Relaxed structures: amorphous SiO2/HfO2 with an oxide layer of 75% Ca and 25% Ta

Each slab has the added oxide between SiO2 below and HfO2 above. Learned potentials melted, quenched and relaxed it. DFT then relaxed only its middle, for up to 12 steps.

A slab (Ca6Hf24O107Si24Ta2), relaxed in r2SCAN:
163
Lattice="10.5 0 0 0 10.5 0 0 0 29" pbc="T T F"
O 7.79 6.24 5.383
O 4.939 6.402 5.435
O 10.41 6.859 5.373
O 6.233 4.165 5.608
O 9.533 4.225 5.713
O 0.733 9.463 5.745
O 2.525 7.428 5.758
O 2.498 0.951 5.923
Si 6.339 5.727 5.938
O 10.414 1.648 6.03
O 7.831 2.153 6.005
Si 9.263 5.832 5.966
Si 0.988 7.881 6.094
O 5.089 1.95 6.167
Si 1.001 0.464 6.371
Si 9.294 2.764 6.439
Si 6.422 2.822 6.476
Si 3.802 6.824 6.55
Si 3.625 1.691 6.835
O 2.949 3.075 7.322
O 6.349 5.993 7.545
O 4.55 7.909 7.515
O 3.467 5.588 7.583
O 9.305 6.053 7.59
O 0.857 7.606 7.696
O 1.061 4.887 7.933
O 0.977 0.293 7.977
O 7.126 8.416 8.02
O 3.947 0.714 8.068
O 9.174 3.035 8.063
O 6.599 3.22 8.063
Si 2.572 4.368 8.196
Si 0.24 6.236 8.326
Si 5.906 7.375 8.25
O 9.079 9.995 8.708
O 6.504 0.295 8.813
Si 7.905 3.385 9.04
Si 7.565 9.588 9.039
Si 0.026 0.024 9.275
Si 4.951 0.496 9.344
O 3.138 4.033 9.648
O 8.145 4.784 9.839
O 5.553 7.202 9.807
O 0.426 6.394 9.892
O 7.826 2.267 10.228
O 0.785 9.423 10.17
O 10.227 1.267 10.295
O 4.663 1.836 10.311
O 4.713 9.689 10.301
O 7.249 8.999 10.561
Si 3.628 2.987 10.772
Si 5.654 8.447 10.864
Si 9.122 2.029 11.212
Si 8.573 4.774 11.441
Si 0.587 6.334 11.484
O 2.235 2.584 11.561
O 9.64 3.536 11.571
Si 0.906 9.327 11.792
O 9.523 6.07 11.898
O 1.598 5.201 11.994
O 4.059 3.988 12.063
O 1.058 7.721 12.122
O 5.57 7.82 12.316
O 2.197 10.119 12.31
O 7.319 4.904 12.371
Si 2.407 3.915 12.531
O 10.029 9.817 12.454
O 8.562 1.459 12.61
Ca 7.884 7.584 12.644
O 7.252 9.666 13.366
Ca 6.172 1.558 13.489
O 4.503 0.257 13.612
Ca 5.589 5.458 13.613
Si 2.989 10.246 13.753
Ta 8.781 10.406 13.939
O 2.25 3.763 14.082
O 3.047 8.783 14.422
O 7.146 6.871 14.624
O 2.088 0.785 14.661
O 6.135 3.416 14.798
Ca 5.356 8.765 14.806
O 9.525 8.914 14.828
O 0.026 2.443 15.064
O 7.835 0.965 15.257
Ta 1.784 2.53 15.518
Ca 8.501 3.187 15.527
O 4.265 5.101 15.598
Ca 1.322 8.067 15.564
O 3.868 2.391 15.874
Si 4.925 3.624 15.871
O 10.178 6.518 15.881
Hf 8.345 7.584 16.021
O 7.031 9.097 16.325
O 1.66 3.994 17.038
O 4.532 9.185 17.036
O 1.869 1.512 17.289
O 9.235 4.186 17.321
O 2.189 6.663 17.292
Hf 7.518 0.254 17.374
O 9.165 1.521 17.366
O 5.403 3.867 17.415
O 9.328 9.422 17.416
O 1.795 9.502 17.365
O 5.657 1.072 17.48
Hf 0.23 5.541 17.547
Hf 3.704 0.417 17.601
O 5.65 6.749 17.629
Hf 4.008 5.687 17.714
Hf 0.266 0.356 17.937
O 8.419 6.829 17.881
Hf 5.345 8.365 18.688
Hf 2.003 3.029 18.942
Hf 9.008 3.018 18.945
Hf 2.06 8.145 18.9
O 3.752 1.894 19.039
Hf 5.757 2.683 19.025
O 0.314 7.07 18.962
Hf 9.115 8.225 19.024
O 7.445 1.598 19.111
O 7.223 9.339 19.148
O 3.772 7.15 19.223
O 0.321 1.821 19.304
O 3.543 4.462 19.3
O 3.699 9.725 19.344
O 7.256 4.107 19.446
O 0.313 4.373 19.386
O 0.295 9.571 19.486
O 2.003 3.181 21.051
O 5.501 3.18 21.051
O 9.002 3.18 21.053
O 2 8.431 21.053
O 5.502 8.431 21.055
O 9.002 8.431 21.055
O 2.003 0.456 21.247
O 5.505 0.455 21.247
O 2.005 5.706 21.245
O 5.502 5.705 21.248
O 9.002 0.454 21.252
O 9.003 5.704 21.251
Hf 0.254 4.592 21.536
Hf 3.753 4.591 21.536
Hf 7.251 4.592 21.536
Hf 0.253 9.841 21.539
Hf 3.752 9.843 21.536
Hf 7.252 9.841 21.541
Hf 2.004 1.928 22.634
Hf 5.503 1.926 22.635
Hf 9.002 1.927 22.636
Hf 2.004 7.176 22.635
Hf 5.502 7.176 22.637
Hf 9.004 7.176 22.637
O 0.253 3.218 23.006
O 3.752 3.22 23.008
O 7.249 3.219 23.007
O 0.253 8.466 23.009
O 3.749 8.47 23.006
O 7.252 8.469 23.012
O 0.253 0.779 23.062
O 3.754 0.779 23.061
O 7.252 0.779 23.066
O 0.256 6.027 23.061
O 3.753 6.029 23.064
O 7.251 6.03 23.061

A slab (Ca6Hf24O107Si24Ta2), relaxed in r2SCAN:
163
Lattice="10.5 0 0 0 10.5 0 0 0 29" pbc="T T F"
O 7.074 5.351 5.316
O 8.519 3.264 5.387
O 4.987 6.878 5.476
O 9.658 9.838 5.508
O 0.181 1.954 5.656
O 0.359 4.674 5.668
O 2.232 6.563 5.746
O 10.15 7.222 5.679
O 5.812 2.971 5.755
O 3.707 4.437 5.791
O 7.643 7.976 5.757
Si 7.146 3.866 5.985
Si 6.57 6.749 5.967
Si 9.993 3.36 6.079
Si 3.713 6.039 6.139
Si 0.732 6.16 6.248
Si 9.18 8.419 6.184
Si 0.029 0.477 6.307
O 3.584 1.677 6.399
Si 4.358 3.107 6.488
O 1.559 10.446 6.516
Si 2.772 0.63 7.358
O 7.267 3.893 7.609
O 6.54 6.491 7.555
O 9.819 3.483 7.69
O 3.912 6.239 7.743
O 9.779 0.637 7.752
O 9.44 8.628 7.803
O 0.684 6.24 7.878
O 3.672 9.899 7.959
O 4.418 3.445 8.059
O 2.139 1.494 8.586
Si 8.556 4.02 8.564
Si 5.299 6.483 8.567
Si 9.726 9.904 8.828
O 8.817 5.601 8.887
Si 10.277 6.308 9.252
O 5.216 7.966 9.258
Si 4.2 9.268 9.336
Si 4.417 3.927 9.595
O 5.445 5.278 9.69
O 0.632 10.158 9.659
O 8.503 10.087 9.842
O 4.899 0.092 9.969
Si 1.338 1.083 9.958
O 8.392 3.215 9.951
O 2.988 4.528 9.973
O 10.156 7.67 10.031
O 0.537 5.293 10.345
O 2.97 8.803 10.263
O 0.207 2.087 10.541
O 4.75 2.66 10.578
O 2.579 1.11 11.04
Si 4.209 1.169 10.966
Si 1.982 5.178 11.043
Si 9.254 2.521 11.141
Si 8.337 10.189 11.467
O 2.465 6.647 11.587
Ca 6.302 6.547 11.749
O 6.811 9.577 11.66
O 8.367 1.317 11.751
Si 2.979 8.192 11.782
O 4.62 8.285 12.135
Ca 10.384 7.628 12.204
O 1.909 4.204 12.326
O 4.637 0.524 12.423
O 9.504 3.568 12.374
O 8.363 6.092 12.379
O 9.329 9.441 12.41
O 4.886 5.029 12.556
Si 5.515 9.622 12.596
O 2.104 8.939 12.865
Si 9.007 4.902 13.216
O 10.455 5.402 13.85
Ta 1.218 3.686 14.05
O 0.89 1.916 14.12
O 5.884 9.378 14.103
Ca 2.66 0.315 14.248
Ta 4.313 4.989 14.271
O 8.043 4.369 14.423
O 3.028 3.494 14.675
O 3.029 6.226 14.859
O 5.529 6.448 14.864
O 4.658 1.216 15.107
O 5.391 4.013 15.647
Hf 7.075 5.489 15.842
O 0.561 3.978 15.889
Hf 5.723 10.248 15.869
O 7.817 10.225 15.876
Ca 8.225 2.057 16.028
O 8.289 7.059 16.053
O 4.019 9.038 16.159
Ca 0.232 6.215 16.259
Hf 4.078 7.15 16.486
O 2.614 1.18 16.583
Hf 4.369 2.501 16.646
Hf 1.193 2.413 17.032
O 6.18 1.522 17.124
O 9.999 1.337 17.226
O 7.975 4.232 17.171
Hf 8.077 8.727 17.155
O 2.272 6.707 17.274
O 5.84 6.227 17.364
O 2.852 3.688 17.563
O 9.909 8.632 17.808
O 6.205 9.505 17.786
O 9.74 5.777 18.421
Si 8.657 4.523 18.625
O 4.525 2.199 18.82
O 4.233 7.567 18.807
Ca 2.584 9.61 18.817
O 1.291 2.18 19.03
Hf 6.021 0.661 19.067
O 9.196 3.115 19.133
O 7.722 7.771 19.104
Hf 2.587 6.346 19.241
Hf 9.848 1.188 19.273
Hf 6.019 6.668 19.291
Hf 2.914 3.196 19.539
Hf 9.809 7.521 19.47
O 8.005 0.257 19.613
O 1.25 7.737 19.636
O 7.57 5.134 19.687
O 1.446 4.802 19.775
O 4.295 5.058 19.783
O 4.493 10.238 19.819
O 0.704 10.326 19.824
O 2.701 1.195 21.408
O 6.206 1.192 21.408
O 9.703 1.195 21.411
O 2.7 6.446 21.41
O 6.205 6.442 21.405
O 9.706 6.443 21.405
O 2.704 3.917 21.605
O 6.204 3.915 21.598
O 9.705 3.915 21.607
O 2.703 9.168 21.607
O 6.205 9.164 21.601
O 9.703 9.166 21.602
Hf 0.955 5.032 21.894
Hf 4.454 5.03 21.889
Hf 7.955 5.03 21.888
Hf 0.952 10.282 21.894
Hf 4.455 10.28 21.89
Hf 7.954 10.282 21.892
Hf 2.704 2.444 22.994
Hf 6.204 2.444 22.991
Hf 9.703 2.444 22.998
Hf 2.703 7.694 22.995
Hf 6.205 7.692 22.991
Hf 9.703 7.693 22.991
O 0.954 1.149 23.369
O 4.453 1.147 23.363
O 7.954 1.149 23.367
O 0.954 3.592 23.421
O 4.455 3.59 23.416
O 7.95 3.592 23.418
O 0.952 6.399 23.368
O 4.456 6.397 23.364
O 7.955 6.398 23.361
O 0.951 8.842 23.419
O 4.455 8.839 23.418
O 7.953 8.84 23.419

A slab (Ca6Hf24O107Si24Ta2), relaxed in r2SCAN:
163
Lattice="10.5 0 0 0 10.5 0 0 0 29" pbc="T T F"
O 1.726 0.815 5.369
O 8.563 4.352 5.423
O 8.873 7.211 5.502
O 9.904 9.843 5.49
O 4.494 1.259 5.568
O 7.326 1.817 5.693
O 9.898 2.016 5.727
O 2.766 3.223 5.75
Si 0.227 0.651 6.031
O 5.592 3.574 5.974
O 6.58 5.995 6.031
Si 2.967 1.622 6.061
Si 8.563 2.838 6.108
Si 8.208 5.837 6.079
Si 5.797 2.002 6.236
O 1.761 5.754 6.255
Si 9.53 8.482 6.318
Si 2.728 4.519 6.704
Si 5.654 4.928 6.84
O 0.451 7.987 6.872
O 4.114 5.325 6.965
Si 1.43 6.865 7.406
O 8.553 8.902 7.531
O 0.432 0.506 7.647
O 8.64 5.703 7.649
O 2.876 1.287 7.655
O 8.455 3.114 7.722
O 5.712 1.647 7.807
O 2.737 7.598 8.036
O 4.393 9.731 8.007
O 2.188 3.916 8.119
O 6.353 4.644 8.286
Si 7.969 4.474 8.496
Si 1.719 0.686 8.63
Si 5.342 0.336 8.734
O 0.811 6.047 8.658
Si 3.335 8.827 8.82
O 6.681 10.021 8.949
Si 8.082 9.222 9.028
Si 1.893 4.974 9.333
O 2.117 9.779 9.275
O 9.272 10.068 9.71
O 1.396 1.695 9.832
O 3.296 5.646 9.825
O 7.643 7.914 9.924
O 8.288 4.341 10.068
O 4.856 0.743 10.243
O 3.968 8.246 10.152
O 1.222 4.222 10.535
Si 4.004 6.755 10.789
O 5.573 6.507 10.999
Ca 7.141 1.915 11.193
Si 6.949 7.409 11.348
Si 9.623 10.074 11.309
Si 1.449 1.414 11.433
O 0.721 10.479 11.586
Si 8.373 4.712 11.724
Si 4.419 0.663 11.889
O 2.962 1.375 11.932
O 8.636 0.596 12.02
O 7.816 6.19 12.017
O 9.622 8.628 11.962
Si 0.818 4.105 12.091
O 3.055 6.843 12.11
O 9.923 4.871 12.153
O 0.633 2.497 12.317
Ca 1.237 8.31 12.441
O 7.58 3.577 12.48
O 6.743 8.448 12.513
O 4.183 9.675 12.518
O 5.529 1.488 12.652
O 2.018 4.637 12.988
Ca 8.389 9.561 13.723
Ta 3.325 5.779 13.847
O 4.78 4.744 13.93
Si 4.043 9.032 14.022
O 4.425 7.454 14.22
O 0.285 7.531 14.352
O 2.464 9.19 14.35
Ca 6.61 6.399 14.543
Ca 6.004 2.796 14.593
O 10.205 0.032 14.808
O 10.288 4.507 14.865
O 4.91 9.895 15.093
Ca 10.284 2.334 15.387
O 2.341 5.705 15.425
O 7.195 0.725 15.496
O 7.115 4.464 15.468
O 7.23 8.516 15.452
Hf 0.845 9.21 15.59
Ta 0.007 6.127 15.664
Si 6.376 9.866 15.775
O 2.989 2.642 16.132
O 8.768 6.364 16.445
O 0.321 7.838 16.962
O 8.832 2.777 17.206
Hf 2.483 4.308 17.194
O 1.353 10.277 17.213
O 0.764 5.413 17.28
O 6.313 2.698 17.364
O 0.895 2.753 17.446
Hf 7.513 4.496 17.358
O 6.342 9.749 17.409
O 6.525 6.427 17.455
O 8.935 9.849 17.49
Hf 7.899 8.005 17.622
Hf 2.461 1.398 17.716
Hf 7.84 1.087 17.78
O 3.963 5.435 17.784
O 4.238 0.754 18.371
O 3.304 3.081 18.683
O 9.088 4.817 18.818
O 4.042 8.083 18.799
Hf 0.158 6.442 18.947
Hf 5.164 6.41 18.927
Hf 0.068 9.787 18.894
Hf 5.191 2.668 18.996
Hf 10.188 3.106 18.981
O 9.334 1.173 19.142
O 9.206 7.853 19.073
Hf 5.122 9.619 19.077
O 6.241 4.492 19.312
O 6.564 1.046 19.438
O 6.601 8.124 19.397
O 1.396 0.924 19.457
O 1.183 4.582 19.493
O 1.23 8.12 19.482
O 0.096 2.804 21.082
O 5.346 2.804 21.088
O 0.094 6.305 21.083
O 5.343 6.306 21.088
O 0.093 9.803 21.083
O 5.342 9.805 21.089
O 2.625 2.805 21.282
O 7.873 2.805 21.285
O 2.622 6.304 21.282
O 7.871 6.308 21.286
O 2.621 9.805 21.283
O 7.871 9.806 21.286
Hf 1.51 1.055 21.566
Hf 6.76 1.056 21.574
Hf 1.512 4.553 21.567
Hf 6.761 4.556 21.572
Hf 1.509 8.054 21.567
Hf 6.758 8.056 21.575
Hf 4.096 2.804 22.672
Hf 9.348 2.805 22.67
Hf 4.094 6.303 22.672
Hf 9.347 6.305 22.67
Hf 4.093 9.804 22.673
Hf 9.347 9.805 22.67
O 0.142 1.056 23.038
O 5.391 1.054 23.045
O 0.143 4.553 23.038
O 5.391 4.554 23.043
O 0.142 8.055 23.041
O 5.39 8.055 23.047
O 2.949 1.056 23.095
O 8.201 1.056 23.099
O 2.95 4.555 23.096
O 8.203 4.557 23.098
O 2.949 8.055 23.094
O 8.202 8.057 23.099

A slab (Ca6Hf24O107Si24Ta2), relaxed in r2SCAN:
163
Lattice="10.5 0 0 0 10.5 0 0 0 29" pbc="T T F"
O 9.453 1.031 5.344
O 0.976 9.902 5.336
O 2.692 1.472 5.356
O 9.105 8.671 5.542
O 3.424 9.337 5.529
O 3.265 4.152 5.578
O 4.354 6.725 5.602
O 8.498 3.562 5.725
Si 9.963 10.041 5.855
O 0.69 3.065 5.974
O 5.934 4.643 6.013
Si 2.359 10.477 5.951
Si 9.647 2.476 6.138
Si 2.338 2.895 6.106
O 8.193 6.123 6.069
Si 4.397 5.188 6.217
Si 4.208 8.184 6.349
Si 7.524 4.675 6.454
O 5.645 8.907 6.627
Si 8.807 7.499 6.675
O 10.143 7.243 7.539
O 9.979 10.101 7.477
O 2.252 0.192 7.583
O 9.347 2.107 7.702
O 2.799 2.696 7.663
O 3.351 7.867 7.702
O 7.481 0.161 7.829
O 3.961 5.355 7.785
O 7.769 8.031 7.782
Si 6.704 9.219 7.812
O 7.533 4.379 8.04
Si 9.003 0.622 8.259
Si 2.952 1.328 8.527
Si 3.072 6.487 8.537
O 1.5 6.109 8.671
O 4.458 0.77 8.791
Si 0.415 7.311 8.964
O 1.217 8.694 9.336
O 5.997 9.151 9.258
Si 7.686 4.045 9.589
O 9.32 0.613 9.847
O 7.104 2.522 9.799
O 2.111 0.825 9.905
O 9.274 4.192 9.924
Si 4.957 10.19 9.896
O 3.497 6.429 10.082
O 9.974 6.962 10.239
O 3.693 9.316 10.304
Si 2.108 9.683 10.304
O 6.648 4.91 10.53
O 1.541 4.527 10.879
O 5.666 0.565 11.071
Si 10.451 4.087 11.091
Si 6.635 1.853 11.195
Si 2.796 5.553 11.271
Si 9.522 1.125 11.409
O 10.387 2.523 11.493
O 4.095 4.701 11.768
Si 9.55 6.711 11.806
O 1.745 9.284 11.814
Si 5.718 4.613 11.85
O 7.964 1.376 11.95
O 5.923 2.981 12.146
O 8.017 7.085 12.079
O 9.889 5.151 12.185
O 2.276 6.649 12.323
O 10.026 0.062 12.438
O 10.42 7.662 12.785
Si 1.532 8.02 12.824
O 6.245 5.424 13.124
Ca 7.889 9.751 13.407
Si 7.193 6.75 13.537
O 6.401 8.078 13.865
Ca 0.753 0.657 14.349
O 1.837 8.433 14.304
O 3.516 1.03 14.524
Ca 5.628 2.292 14.522
O 8.31 6.326 14.607
O 7.005 0.661 14.791
O 9.6 2.27 14.85
O 9.336 10.089 15.245
Ca 10.022 7.873 15.328
Ca 9.248 4.519 15.658
Ta 8.493 1.226 15.887
Ca 3.439 8.679 15.882
O 0.486 6.105 16.031
O 7.357 2.958 16.053
O 1.665 2.571 16.183
O 1.824 10.244 16.231
Ta 3.142 1.416 16.276
O 4.655 2.593 16.473
O 4.357 0.178 17.445
O 9.849 1.319 17.524
O 7.254 0.926 17.727
O 4.941 8.016 17.725
O 10.229 8.21 17.677
Hf 6.239 3.168 17.771
O 10.139 4.427 17.784
O 7.535 4.883 17.823
O 2.261 8.018 17.78
O 5.029 4.822 17.852
Hf 0.892 6.272 17.904
O 7.45 8.143 17.925
O 2.199 4.617 17.964
Hf 1.045 9.759 18.071
O 2.093 1.155 18.223
Hf 0.965 2.921 18.186
Hf 6.114 9.736 18.239
Hf 6.212 6.425 18.346
O 4.743 2.645 19.214
Hf 8.764 1.149 19.321
Hf 8.921 8.169 19.34
Hf 3.604 4.586 19.381
Hf 8.861 4.589 19.381
O 9.968 6.372 19.427
Hf 3.558 8.005 19.412
Hf 3.652 0.996 19.476
O 9.996 9.979 19.468
O 7.439 2.904 19.619
O 9.998 2.781 19.678
O 2.267 6.369 19.828
O 4.796 6.385 19.772
O 2.236 9.709 19.797
O 4.83 9.788 19.77
O 7.477 9.889 19.834
O 2.27 2.943 19.893
O 7.502 6.387 19.899
O 3.383 1.109 21.508
O 8.634 1.108 21.509
O 3.383 4.603 21.506
O 8.632 4.605 21.51
O 3.381 8.108 21.503
O 8.631 8.106 21.508
O 0.855 1.112 21.704
O 6.105 1.104 21.697
O 0.853 4.607 21.701
O 6.104 4.601 21.702
O 0.853 8.108 21.703
O 6.103 8.102 21.7
Hf 1.973 2.859 21.992
Hf 7.223 2.853 21.99
Hf 1.968 6.357 21.987
Hf 7.219 6.353 21.991
Hf 1.969 9.859 21.99
Hf 7.22 9.854 21.99
Hf 4.637 1.103 23.091
Hf 9.886 1.108 23.095
Hf 4.634 4.601 23.091
Hf 9.885 4.605 23.094
Hf 4.632 8.102 23.088
Hf 9.882 8.106 23.093
O 5.784 2.849 23.516
O 0.534 2.859 23.52
O 3.342 2.857 23.467
O 8.591 2.857 23.467
O 0.53 6.355 23.516
O 3.338 6.358 23.459
O 5.779 6.351 23.515
O 8.587 6.359 23.466
O 0.53 9.858 23.515
O 3.339 9.854 23.463
O 5.781 9.853 23.512
O 8.589 9.857 23.465

A slab (Ca6Hf24O107Si24Ta2), relaxed in r2SCAN:
163
Lattice="10.5 0 0 0 10.5 0 0 0 29" pbc="T T F"
O 9.097 1.572 5.266
O 8.231 4.339 5.354
O 7.171 6.848 5.356
O 8.261 9.441 5.411
O 0.413 10.182 5.655
Si 9.341 0.075 5.917
O 5.529 4.785 6.026
Si 7.1 5.345 6.036
Si 7.196 8.347 6.043
O 3.192 10.084 6.006
Si 8.939 3.014 6.057
O 5.653 8.899 6.061
O 5.599 0.946 6.24
O 2.897 3.779 6.479
O 10.487 3.394 6.568
Si 4.717 10.113 6.626
Si 1.708 10.411 6.638
O 1.726 1.472 7.077
O 7.702 2.66 7.081
Si 1.526 3.075 7.142
Si 4.393 4.19 7.084
Si 6.295 1.896 7.378
O 9.164 0.213 7.534
O 7.541 5.536 7.596
O 7.702 8.119 7.573
O 5.116 2.912 7.78
O 1.435 9.415 7.895
O 4.487 10.1 8.236
O 4.138 5.215 8.317
Si 7.386 6.855 8.539
O 6.744 0.899 8.57
O 1.603 3.578 8.675
Si 8.28 0.438 8.855
O 5.848 6.997 9.038
Si 1.399 9.325 9.482
O 9.096 1.68 9.566
Si 4.618 6.105 9.562
O 8.469 6.805 9.717
O 3.372 7.099 9.71
O 0.888 7.817 9.74
Si 4.348 10.148 9.846
O 2.852 9.568 10.14
O 8.044 9.873 10.062
Si 1.489 3.821 10.237
O 0.395 10.284 10.318
O 4.266 1.155 10.444
Si 1.99 6.929 10.475
O 1.483 5.402 10.562
O 5.513 9.333 10.597
O 0.07 3.366 10.918
O 4.833 5.317 10.938
Si 9.315 2.309 11.012
O 2.77 3.225 10.972
Si 8.456 6.798 11.346
Si 6.987 9.534 11.317
O 7.945 2.928 11.545
Si 3.38 1.853 11.614
O 7.644 5.473 11.746
Si 0.655 0.259 11.852
O 2.005 1.048 11.912
O 7.629 8.113 11.865
O 2.158 7.392 11.998
O 9.89 1.274 12.217
O 9.821 6.806 12.155
Si 7.485 4.115 12.578
Si 4.796 5.268 12.595
O 6.865 10.452 12.601
Ca 1.058 5.535 12.923
O 0.747 9.506 12.888
O 4.075 1.96 13.024
O 5.925 4.111 13
O 3.357 4.902 13.218
O 5.259 6.699 13.195
Si 1.926 8.356 13.306
O 3.353 8.887 13.739
O 8.481 3.937 13.846
Ca 9.387 8.286 13.881
Ca 5.184 0.332 14.098
O 1.082 7.401 14.294
Hf 10.061 2.73 14.521
Ca 3.038 3.177 14.683
O 0.783 4.196 14.681
O 1.09 1.411 14.797
Hf 4.555 7.405 14.912
O 8.993 7.056 15.724
O 5.195 9.123 15.7
O 9.822 9.562 15.923
O 4.494 2.089 15.965
O 5.776 6.15 15.991
O 3.261 6.39 16.064
Hf 1.108 0.041 16.228
O 9.229 2.555 16.2
Ca 7.738 5.156 16.24
Ca 1.058 6.025 16.243
O 2.458 9.123 16.341
Ta 9.125 8.225 17.221
Hf 4.102 9.529 17.436
O 2.858 0.835 17.494
O 3.266 3.998 17.495
Hf 4.498 5.711 17.539
O 5.753 3.912 17.732
O 0.67 4.16 17.742
Ta 4.336 2.351 17.809
O 0.292 7.65 17.8
O 5.46 0.601 17.887
O 0.317 0.843 17.873
O 7.932 6.921 18.026
O 5.005 7.723 18.069
Hf 9.783 2.75 18.154
O 8.492 4.345 18.248
O 7.946 9.43 18.378
O 2.911 6.118 18.894
O 2.906 9.297 19.128
O 8.174 2.05 19.223
Hf 6.888 0.509 19.311
Hf 1.746 0.633 19.35
Hf 1.902 4.266 19.271
Hf 6.597 7.675 19.274
O 3.025 2.379 19.387
Hf 6.965 3.898 19.364
Hf 1.585 7.675 19.434
O 5.926 5.767 19.709
O 5.684 2.298 19.769
O 0.5 2.472 19.837
O 0.625 5.874 19.925
O 0.514 9.416 19.901
O 5.787 9.415 19.935
O 1.698 0.619 21.479
O 6.95 0.626 21.486
O 1.7 4.122 21.48
O 6.95 4.117 21.486
O 1.699 7.62 21.484
O 6.949 7.621 21.485
O 4.422 0.622 21.675
O 9.671 0.62 21.674
O 4.422 4.12 21.678
O 9.672 4.122 21.677
O 4.423 7.62 21.679
O 9.671 7.621 21.678
Hf 0.286 2.371 21.961
Hf 5.54 2.371 21.971
Hf 0.287 5.872 21.966
Hf 5.536 5.87 21.968
Hf 0.287 9.371 21.965
Hf 5.537 9.372 21.966
Hf 2.95 0.619 23.064
Hf 8.203 0.62 23.069
Hf 2.95 4.119 23.067
Hf 8.203 4.12 23.07
Hf 2.951 7.619 23.068
Hf 8.201 7.62 23.069
O 1.656 2.372 23.434
O 6.907 2.374 23.448
O 1.656 5.871 23.442
O 6.907 5.872 23.441
O 1.656 9.375 23.439
O 6.907 9.374 23.439
O 4.098 2.368 23.493
O 9.351 2.369 23.49
O 4.098 5.869 23.493
O 9.349 5.87 23.492
O 4.097 9.37 23.49
O 9.349 9.371 23.492

A slab (Ca6Hf24O107Si24Ta2), relaxed in r2SCAN:
163
Lattice="10.5 0 0 0 10.5 0 0 0 29" pbc="T T F"
O 8.244 7.063 5.248
O 8.393 4.509 5.258
O 7.973 9.884 5.332
O 0.347 5.81 5.469
O 7.394 2.097 5.6
O 5.726 4.216 5.733
O 3.001 4.612 5.762
Si 9.213 5.822 5.784
O 9.852 1.128 5.936
Si 7.237 3.66 6.036
Si 8.248 0.815 6.108
Si 8.273 8.459 6.089
O 0.649 3.451 6.179
Si 1.443 4.853 6.272
O 4.195 2.248 6.369
Si 4.308 3.884 6.456
O 9.821 8.393 6.526
Si 0.405 1.994 6.816
O 1.873 1.411 7.067
O 1.326 9.439 7.336
O 9.158 5.789 7.411
Si 3.43 1.327 7.456
O 7.431 8.527 7.504
O 7.485 3.846 7.649
O 3.8 10.243 7.561
O 7.784 0.582 7.662
O 1.698 5.361 7.803
Si 0.031 8.687 7.928
O 4.382 4.26 8.06
O 3.086 7.684 8.123
O 10.147 2.132 8.211
Si 2.68 9.255 8.184
Si 8.338 4.94 8.507
Si 7.905 9.722 8.543
Si 1.965 6.646 8.742
O 0.535 7.417 8.799
O 3.798 1.893 8.928
O 9.495 9.501 8.873
O 7.219 5.8 9.313
Si 4.474 3.328 9.382
O 9.442 4.32 9.486
Si 9.755 2.728 9.66
O 2.688 9.721 9.695
O 5.989 2.974 9.771
O 7.161 9.468 9.991
Ca 4.627 10.467 10.237
O 8.383 2.13 10.302
O 2.236 6.28 10.29
O 0.471 2.519 10.668
O 3.692 3.837 10.66
Si 7.176 5.891 10.922
Si 7.061 2.802 10.999
O 8.305 7.14 11.191
Si 7.933 8.777 11.344
O 7.413 4.369 11.486
O 5.861 6.494 11.653
O 9.19 9.697 11.669
Si 2.328 6.743 11.877
O 3.266 8.096 11.921
O 6.423 1.739 12.005
O 1.287 9.876 12.073
O 3.915 0.177 12.309
Si 0.508 2.759 12.288
Si 3.381 3.925 12.262
O 6.817 8.758 12.533
O 2.089 2.988 12.607
O 3.093 5.479 12.585
Si 2.786 9.508 12.592
O 0.996 7.024 12.728
Si 10.35 10.199 12.722
O 10.12 3.918 12.86
O 10.433 1.347 12.962
Si 6.203 7.295 13.059
O 4.571 3.416 13.204
Ca 9.658 5.965 13.174
Hf 5.143 1.392 13.634
O 7.396 6.462 13.803
O 5.038 7.574 14.091
O 2.622 9.315 14.188
O 9.964 9.637 14.173
O 5.147 10.218 14.765
O 6.819 1.574 14.92
O 3.578 1.774 14.913
Ca 0.975 8.099 15.129
Ca 10.34 1.182 15.36
Ca 3.639 3.982 15.52
O 2.897 6.361 15.602
O 9.434 6.64 15.649
Ca 7.113 9.71 15.644
Hf 3.364 10.465 15.717
O 5.48 5.418 15.757
Hf 7.497 5.815 15.78
Ta 4.507 7.105 15.914
O 7.97 3.836 15.965
O 1.347 10.239 16.288
O 6.6 7.596 16.533
Ta 7.142 2.288 16.634
O 8.628 0.702 16.801
O 0.624 4.82 16.824
O 3.956 8.803 16.843
O 5.482 3.047 17.041
O 0.702 2.124 17.181
Hf 10.185 6.299 17.536
O 1.144 7.642 17.476
O 3.377 0.875 17.635
O 6.363 0.316 17.73
O 8.064 5.844 17.835
O 2.992 3.906 17.87
O 4.532 6.728 17.977
Hf 1.402 0.416 18.192
Hf 1.101 3.638 18.371
O 7.911 2.577 18.509
O 8.01 8.713 18.537
Hf 6.538 7.275 18.594
Hf 2.789 7.546 18.619
Hf 8.315 0.094 18.693
Hf 4.653 3.684 18.811
Hf 4.668 0.022 18.887
O 10.33 9.91 19.023
O 10.084 4.93 19.197
O 5.971 5.128 19.184
O 2.672 9.448 19.23
O 5.251 1.901 19.444
Hf 8.108 4.357 19.376
O 1.147 1.917 19.609
O 1.946 6.035 19.584
O 5.625 8.842 19.63
O 7.565 6.328 20.406
O 9.899 7.362 20.656
O 9.225 3.253 20.802
O 4.211 3.72 20.949
Hf 0.136 9.25 21.023
O 4.228 0.341 21.109
O 6.841 0.339 21.058
O 9.549 0.443 21.087
O 6.739 3.785 21.068
O 4.278 7.19 21.073
O 1.456 3.813 21.292
Hf 0.787 5.809 21.274
Hf 5.718 2.067 21.445
Hf 5.824 5.6 21.475
O 1.528 0.154 21.616
Hf 0.386 2.011 21.552
O 1.55 7.758 21.822
Hf 5.625 9.28 21.787
Hf 8.399 7.022 22.146
O 6.424 7.548 22.276
Hf 8.31 3.713 22.47
O 9.703 5.446 22.482
Hf 8.178 0.4 22.623
Hf 3.004 3.816 22.594
O 9.138 8.921 22.585
Hf 3.244 7.162 22.731
Hf 3.104 0.536 22.755
O 4.351 2.137 22.985
O 7.072 2.152 22.953
O 4.429 5.428 22.994
O 7.273 5.387 22.972
O 1.975 5.571 23.036
O 9.547 2.07 23.104
O 1.873 2.146 23.157
O 3.805 9.117 23.18
O 6.562 9.957 23.362
